Relaxed surfaces of KAlH4 (P4/mmm)

Miller indices refer to the conventional cell with roughly a = 3.5 Å, c = 6.0 Å. A slab's termination, or an adsorbate's site, needn't be the most stable one. Unless it was free, the lattice is the bulk crystal's, which may come from another functional.

A (001) slab (6 Al, 24 H and 6 K atoms), relaxed in r2SCAN with the first 18 atoms held:
36
Lattice="4.9928 0 0 0 4.9928 0 0 0 32.602" pbc="T T F"
H 0 0 12.291
H 2.496 2.496 12.291
K 2.496 0 13.461
K 0 2.496 13.461
H 0 0 14.63
H 2.496 2.496 14.63
Al 0 0 16.301
H 1.248 1.248 16.301
H 3.745 1.248 16.301
Al 2.496 2.496 16.301
H 1.248 3.745 16.301
H 3.745 3.745 16.301
H 0 0 17.972
H 2.496 2.496 17.972
K 2.496 0 19.141
K 0 2.496 19.141
H 0 0 20.311
H 2.496 2.496 20.311
K 2.496 0 8.461
H 0 0 8.939
H 2.496 2.496 8.939
Al 0 0 10.62
H 1.275 1.222 10.627
H 3.718 1.222 10.627
Al 2.496 2.496 10.62
H 1.275 3.771 10.627
H 3.718 3.771 10.627
Al 0 0 21.982
H 1.222 1.275 21.975
H 3.771 1.275 21.975
Al 2.496 2.496 21.982
H 1.222 3.718 21.975
H 3.771 3.718 21.975
H 0 0 23.663
H 2.496 2.496 23.663
K 0 2.496 24.141

A (001) slab (3 Al, 12 H and 3 K atoms), relaxed in r2SCAN with the first 8 atoms held:
18
Lattice="3.5304 0 0 0 3.5304 0 0 0 31.4323" pbc="T T F"
H 0 0 12.291
K 1.765 1.765 13.461
H 0 0 14.63
Al 0 0 16.301
H 1.765 0 16.301
H 0 1.765 16.301
H 0 0 17.972
K 1.765 1.765 19.141
K 1.765 1.765 8.139
H 0 0 8.949
H 1.765 0 10.55
H 0 1.765 10.55
Al 0 0 10.638
H 0 0 20.017
H 1.765 0 21.461
H 0 1.765 21.461
Al 0 0 21.719
H 0 0 23.317

A (101) slab (10 Al, 40 H and 10 K atoms), relaxed in r2SCAN with the first 26 atoms held:
60
Lattice="6.6883 0 0 0 7.0608 0 0 0 30.5526" pbc="T T F"
H 2.03 0 12.278
H 2.03 3.53 12.278
H 6.367 0 12.895
H 6.367 3.53 12.895
Al 1.098 0 13.777
H 1.098 1.765 13.777
K 4.442 1.765 13.777
Al 1.098 3.53 13.777
H 1.098 5.296 13.777
K 4.442 5.296 13.777
H 2.517 0 14.659
H 2.517 3.53 14.659
H 0.166 0 15.276
H 0.166 3.53 15.276
H 4.504 0 15.894
H 4.504 3.53 15.894
Al 5.923 0 16.776
K 2.578 1.765 16.776
H 5.923 1.765 16.776
Al 5.923 3.53 16.776
K 2.578 5.296 16.776
H 5.923 5.296 16.776
H 0.653 0 17.657
H 0.653 3.53 17.657
H 4.991 0 18.275
H 4.991 3.53 18.275
H 4.14 6.267 6.653
H 5.807 1.132 7.698
Al 5.089 6.764 7.858
K 2.108 5.095 7.987
H 6.179 5.633 8.283
H 4.069 6.905 9.173
H 3.873 3.569 9.289
H 1.597 0.095 9.806
H 1.459 3.436 9.938
K 6.054 1.872 10.431
Al 2.983 3.505 10.721
H 2.774 5.305 10.705
H 3.129 1.726 10.829
Al 2.927 7.055 10.81
K 6.606 5.293 11.011
H 4.396 6.922 11.574
H 4.347 3.623 11.705
H 2.673 0.092 18.848
H 2.624 3.392 18.979
K 0.414 1.762 19.542
Al 4.093 3.524 19.743
H 3.891 5.257 19.724
H 4.246 1.775 19.848
Al 4.037 7.036 19.831
K 0.966 5.403 20.122
H 5.561 6.966 20.615
H 5.423 3.625 20.747
H 3.147 0.038 21.264
H 2.952 3.375 21.38
H 0.841 2.102 22.27
K 4.912 1.565 22.565
Al 1.931 3.233 22.695
H 1.213 4.663 22.855
H 2.88 2.736 23.899

A (112) slab (6 Al, 24 H and 6 K atoms), relaxed in r2SCAN with the first 16 atoms held:
36
Lattice="4.9928 0 0 0 7.5629 0 0 0 27.1412" pbc="T T F"
H 0 7.279 11.53
H 1.248 1.795 11.696
H 3.745 1.795 11.696
H 2.496 3.874 11.861
Al 0 0.971 12.633
K 0 4.752 12.633
H 2.496 5.631 13.405
H 1.248 0.147 13.571
H 3.745 0.147 13.571
H 0 2.226 13.736
K 2.496 3.104 14.508
Al 2.496 6.886 14.508
H 0 3.983 15.28
H 1.248 6.062 15.446
H 3.745 6.062 15.446
H 2.496 0.578 15.611
H 0.088 3.737 7.539
H 1.951 5.558 8.324
Al 0.644 4.67 8.719
K 4.916 1.271 8.904
H 4.707 5.764 9.491
H 2.383 1.36 9.648
H 3.752 3.389 9.824
H 1.193 3.602 9.891
Al 2.569 2.668 10.727
K 2.523 6.586 10.857
K 0.026 1.27 16.284
Al 0.073 5.188 16.414
H 3.689 4.254 17.25
H 1.256 4.468 17.317
H 4.879 6.497 17.494
H 2.211 2.093 17.65
K 2.42 6.586 18.237
Al 3.14 3.187 18.422
H 4.448 2.298 18.818
H 2.584 4.12 19.602
